Relaxed crystal structures

PbZnVO4(OH) (Pnma), relaxed in r2SCAN:
{"group": "Pnma", "cell": {"a": 7.583, "b": 6.064, "c": 9.406}, "sites": [["Pb", "4c", 0.1295, 0.25, 0.3256], ["Zn", "4a", 0, 0, 0], ["V", "4c", 0.1344, 0.25, 0.6894], ["O", "4c", 0.1457, 0.25, 0.0681], ["O", "4c", 0.3128, 0.25, 0.5734], ["O", "4c", 0.4562, 0.25, 0.9148], ["O", "8d", 0.126, 0.0113, 0.7925], ["H", "4c", 0.2585, 0.25, 0.017]]}

LiZnVO4 (R-3), relaxed in r2SCAN:
{"group": "R-3", "cell": {"a": 14.152, "c": 9.418}, "sites": [["Li", "18f", 0.0174, 0.2066, 0.0812], ["Zn", "18f", 0.0198, 0.2161, 0.4127], ["V", "18f", 0.2124, 0.1956, 0.249], ["O", "18f", 0.1013, 0.2144, 0.2498], ["O", "18f", 0.3275, 0.3221, 0.2497], ["O", "18f", 0.209, 0.1244, 0.4051], ["O", "18f", 0.2087, 0.1277, 0.1034]]}

CsZnVO4 (Pna21), relaxed in r2SCAN:
{"group": "Pna2_1", "cell": {"a": 9.239, "b": 9.768, "c": 5.688}, "sites": [["Cs", "4a", 0.5009, 0.7233, 0.24], ["Zn", "4a", 0.3083, 0.0825, 0.2526], ["V", "4a", 0.2005, 0.4196, 0.2536], ["O", "4a", 0.2578, 0.264, 0.3555], ["O", "4a", 0.0174, 0.4219, 0.2482], ["O", "4a", 0.2619, 0.5453, 0.4407], ["O", "4a", 0.2659, 0.4504, 0.9759]]}

LiZnVO4 (P4122), relaxed in r2SCAN:
{"group": "P4_122", "cell": {"a": 5.837, "c": 8.243}, "sites": [["Li", "4a", 0, 0.2335, 0], ["Zn", "4b", 0.5, 0.2376, 0], ["V", "4c", 0.2529, 0.2529, 0.375], ["O", "8d", 0.0124, 0.2527, 0.2564], ["O", "8d", 0.4954, 0.2535, 0.2518]]}

LiZnVO4 (Pna21), relaxed in r2SCAN:
{"group": "Pna2_1", "cell": {"a": 10.579, "b": 5.135, "c": 6.645}, "sites": [["Li", "4a", 0.1595, 0.3298, 0], ["Zn", "4a", 0.1609, 0.3304, 0.4961], ["V", "4a", 0.4104, 0.3296, 0.2484], ["O", "4a", 0.3365, 0.2049, 0.041], ["O", "4a", 0.3347, 0.2081, 0.455], ["O", "4a", 0.0672, 0.2575, 0.252], ["O", "4a", 0.1096, 0.1614, 0.7453]]}

LiZnVO4 (Cmcm), relaxed in r2SCAN:
{"group": "Cmcm", "cell": {"a": 5.657, "b": 8.527, "c": 6.218}, "sites": [["Li", "4c", 0, 0.6636, 0.25], ["Zn", "4a", 0, 0, 0], ["V", "4c", 0, 0.3536, 0.25], ["O", "8f", 0, 0.2397, 0.0288], ["O", "8g", 0.2426, 0.4805, 0.25]]}
